Relaxed structures: Fm-3m MgS(100) on Fm-3m LiF(100)

5 cells of MgS(100) on 9 of LiF(100), with [031] along [011]; the film is strained by +2.7% and +2.7% in the plane and −1.3% along its normal. The learned potential PET-MAD placed the film on the substrate, for up to three pairs of terminations. DFT then relaxed up to 6 Å on each side of the interface, with the rest of the substrate held and the rest of the film rigid, and the same atoms of each slab alone.

The interface (81 F, 81 Li, 35 Mg and 35 S atoms), relaxed in r2SCAN+rVV10:
232
Lattice="8.4139 0 0 0 8.4139 0 0 0 48" pbc="T T F"
F 1.407 1.402 6.956
F 4.212 1.402 6.956
F 7.016 1.402 6.956
Li 0.002 2.803 7.039
Li 2.806 2.803 7.039
Li 5.611 2.803 7.039
F 1.407 4.207 6.956
F 4.212 4.207 6.956
F 7.016 4.207 6.956
Li 0.002 5.607 7.039
Li 2.806 5.607 7.039
Li 5.611 5.607 7.039
F 1.407 7.011 6.956
F 4.212 7.011 6.956
F 7.016 7.011 6.956
Li 0.002 8.412 7.039
Li 2.806 8.412 7.039
Li 5.611 8.412 7.039
F 0.003 -0.001 8.983
F 2.807 -0.001 8.983
F 5.612 -0.001 8.983
Li 1.407 1.404 8.972
Li 4.211 1.404 8.972
Li 7.016 1.404 8.972
F 0.003 2.804 8.983
F 2.807 2.804 8.983
F 5.612 2.804 8.983
Li 1.407 4.209 8.972
Li 4.211 4.209 8.972
Li 7.016 4.209 8.972
F 0.003 5.609 8.983
F 2.807 5.609 8.983
F 5.612 5.609 8.983
Li 1.407 7.013 8.972
Li 4.211 7.013 8.972
Li 7.016 7.013 8.972
Li 0 0 10.972
Li 2.805 0 10.972
Li 5.609 0 10.972
F 1.402 1.402 10.972
F 4.207 1.402 10.972
F 7.012 1.402 10.972
Li 0 2.805 10.972
Li 2.805 2.805 10.972
Li 5.609 2.805 10.972
F 1.402 4.207 10.972
F 4.207 4.207 10.972
F 7.012 4.207 10.972
Li 0 5.609 10.972
Li 2.805 5.609 10.972
Li 5.609 5.609 10.972
F 1.402 7.012 10.972
F 4.207 7.012 10.972
F 7.012 7.012 10.972
F 0 0 12.955
F 2.805 0 12.955
F 5.609 0 12.955
Li 1.402 1.402 12.955
Li 4.207 1.402 12.955
Li 7.012 1.402 12.955
F 0 2.805 12.955
F 2.805 2.805 12.955
F 5.609 2.805 12.955
Li 1.402 4.207 12.955
Li 4.207 4.207 12.955
Li 7.012 4.207 12.955
F 0 5.609 12.955
F 2.805 5.609 12.955
F 5.609 5.609 12.955
Li 1.402 7.012 12.955
Li 4.207 7.012 12.955
Li 7.012 7.012 12.955
Li 0 0 14.938
Li 2.805 0 14.938
Li 5.609 0 14.938
F 1.402 1.402 14.938
F 4.207 1.402 14.938
F 7.012 1.402 14.938
Li 0 2.805 14.938
Li 2.805 2.805 14.938
Li 5.609 2.805 14.938
F 1.402 4.207 14.938
F 4.207 4.207 14.938
F 7.012 4.207 14.938
Li 0 5.609 14.938
Li 2.805 5.609 14.938
Li 5.609 5.609 14.938
F 1.402 7.012 14.938
F 4.207 7.012 14.938
F 7.012 7.012 14.938
F 0 0 16.921
F 2.805 0 16.921
F 5.609 0 16.921
Li 1.402 1.402 16.921
Li 4.207 1.402 16.921
Li 7.012 1.402 16.921
F 0 2.805 16.921
F 2.805 2.805 16.921
F 5.609 2.805 16.921
Li 1.402 4.207 16.921
Li 4.207 4.207 16.921
Li 7.012 4.207 16.921
F 0 5.609 16.921
F 2.805 5.609 16.921
F 5.609 5.609 16.921
Li 1.402 7.012 16.921
Li 4.207 7.012 16.921
Li 7.012 7.012 16.921
Li 2.794 0.006 18.914
Li 8.412 0.001 18.904
F 1.406 1.418 18.908
F 4.199 1.409 18.901
F 6.997 1.407 18.907
Li 2.796 2.813 18.907
Li 5.601 2.798 18.908
Li 8.407 2.796 18.914
F 1.407 4.216 18.9
F 4.207 4.208 18.914
F 7.006 4.2 18.9
Li 0.004 5.619 18.914
Li 2.811 5.618 18.908
Li 5.615 5.603 18.908
F 1.417 7.01 18.907
F 4.215 7.008 18.901
F 7.008 6.998 18.907
Li 5.617 8.409 18.915
F 0 0.002 20.8
Li 4.178 1.393 20.832
Li 1.388 4.237 20.831
Li 7.022 4.18 20.832
Li 4.234 7.026 20.834
F 2.864 0.029 20.929
Li 1.393 1.443 20.92
Li 6.972 1.396 20.919
F 2.765 2.838 20.93
F 5.578 2.768 20.93
F 8.387 2.866 20.926
Li 4.205 4.209 20.909
F 0.025 5.552 20.925
F 5.648 5.581 20.929
F 2.834 5.651 20.93
Li 1.439 7.022 20.919
Li 7.02 6.974 20.918
F 5.55 8.391 20.927
Li 0 0.002 22.656
F 4.206 4.212 22.737
F 6.965 1.289 22.788
F 1.285 1.452 22.789
F 7.126 6.966 22.787
F 1.449 7.13 22.788
Li 5.408 2.693 23.049
Li 2.685 3.007 23.045
Li 5.723 5.417 23.044
Li 2.998 5.732 23.039
Li 2.57 0.148 23.233
Li 8.267 2.57 23.235
Li 0.144 5.849 23.237
Li 5.845 8.272 23.227
F 3.824 1.582 23.575
F 6.838 3.831 23.575
F 1.573 4.592 23.573
F 4.583 6.849 23.567
S 5.96 0.806 25.668
Mg 3.514 1.66 25.686
S 0.798 2.461 25.669
Mg 6.762 3.525 25.686
S 4.207 4.217 25.698
Mg 1.652 4.907 25.686
S 7.616 5.97 25.668
Mg 4.897 6.772 25.686
S 2.453 7.624 25.669
Mg -0.001 0.009 25.967
Mg 5.877 0.85 28.242
S 3.367 1.69 28.24
Mg 0.841 2.546 28.243
S 6.734 3.377 28.24
Mg 4.207 4.217 28.236
S 1.68 5.056 28.241
Mg 7.573 5.887 28.243
S 5.046 6.744 28.241
Mg 2.536 7.583 28.243
S 0 0.009 28.36
Mg 0 0.01 30.818
S 5.889 0.852 30.818
Mg 3.365 1.693 30.818
S 0.841 2.534 30.818
Mg 6.731 3.376 30.818
S 4.207 4.217 30.818
Mg 1.682 5.059 30.818
S 7.572 5.9 30.818
Mg 5.048 6.741 30.818
S 2.524 7.583 30.818
S 0 0.01 33.374
Mg 5.889 0.852 33.374
S 3.365 1.693 33.374
Mg 0.841 2.534 33.374
S 6.731 3.376 33.374
Mg 4.207 4.217 33.374
S 1.682 5.059 33.374
Mg 7.572 5.9 33.374
S 5.048 6.741 33.374
Mg 2.524 7.583 33.374
Mg 0 0.01 35.93
S 5.889 0.852 35.93
Mg 3.365 1.693 35.93
S 0.841 2.534 35.93
Mg 6.731 3.376 35.93
S 4.207 4.217 35.93
Mg 1.682 5.059 35.93
S 7.572 5.9 35.93
Mg 5.048 6.741 35.93
S 2.524 7.583 35.93
S 8.413 0.006 38.458
Mg 5.893 0.852 38.529
S 3.364 1.689 38.458
Mg 0.845 2.535 38.529
S 6.73 3.372 38.458
Mg 4.21 4.217 38.529
S 1.681 5.055 38.458
Mg 7.576 5.9 38.529
S 5.047 6.737 38.458
Mg 2.527 7.583 38.529
Mg 0 0.011 40.933
Mg 3.366 1.694 40.933
Mg 6.731 3.376 40.933
Mg 1.683 5.059 40.933
Mg 5.048 6.742 40.933
S 5.889 0.848 41.109
S 0.841 2.531 41.109
S 4.207 4.213 41.109
S 7.572 5.896 41.109
S 2.524 7.579 41.109

The strained slab of Fm-3m MgS(100) alone (35 Mg and 35 S atoms), relaxed in r2SCAN+rVV10:
70
Lattice="8.4139 0 0 0 8.4139 0 0 0 28.8" pbc="T T F"
S 5.89 0.856 6.665
S 0.842 2.539 6.665
S 4.207 4.221 6.665
S 7.573 5.904 6.665
S 2.525 7.587 6.665
Mg 0 0.017 6.841
Mg 3.366 1.7 6.841
Mg 6.731 3.383 6.841
Mg 1.683 5.066 6.841
Mg 5.048 6.749 6.841
Mg 5.891 0.858 9.245
Mg 0.843 2.541 9.245
Mg 4.208 4.223 9.245
Mg 7.574 5.906 9.245
Mg 2.526 7.589 9.245
S 0.001 0.015 9.316
S 3.366 1.698 9.316
S 6.732 3.38 9.316
S 1.683 5.063 9.316
S 5.049 6.746 9.316
Mg 0.001 0.018 11.844
S 5.891 0.86 11.844
Mg 3.366 1.701 11.844
S 0.842 2.542 11.844
Mg 6.732 3.384 11.844
S 4.208 4.225 11.844
Mg 1.684 5.067 11.844
S 7.573 5.908 11.844
Mg 5.049 6.75 11.844
S 2.525 7.591 11.844
S 0.001 0.018 14.4
Mg 5.891 0.86 14.4
S 3.366 1.701 14.4
Mg 0.842 2.542 14.4
S 6.732 3.384 14.4
Mg 4.208 4.225 14.4
S 1.684 5.067 14.4
Mg 7.573 5.908 14.4
S 5.049 6.75 14.4
Mg 2.525 7.591 14.4
Mg 0.001 0.018 16.956
S 5.891 0.86 16.956
Mg 3.366 1.701 16.956
S 0.842 2.542 16.956
Mg 6.732 3.384 16.956
S 4.208 4.225 16.956
Mg 1.684 5.067 16.956
S 7.573 5.908 16.956
Mg 5.049 6.75 16.956
S 2.525 7.591 16.956
S 0 0.014 19.484
S 3.365 1.697 19.484
S 6.731 3.38 19.484
S 1.683 5.063 19.484
S 5.048 6.746 19.484
Mg 5.894 0.86 19.555
Mg 0.846 2.543 19.555
Mg 4.211 4.226 19.555
Mg 7.577 5.908 19.555
Mg 2.529 7.591 19.555
Mg 0.001 0.019 21.959
Mg 3.367 1.702 21.959
Mg 6.732 3.385 21.959
Mg 1.684 5.067 21.959
Mg 5.05 6.75 21.959
S 5.891 0.856 22.135
S 0.842 2.539 22.135
S 4.208 4.222 22.135
S 7.573 5.904 22.135
S 2.525 7.587 22.135
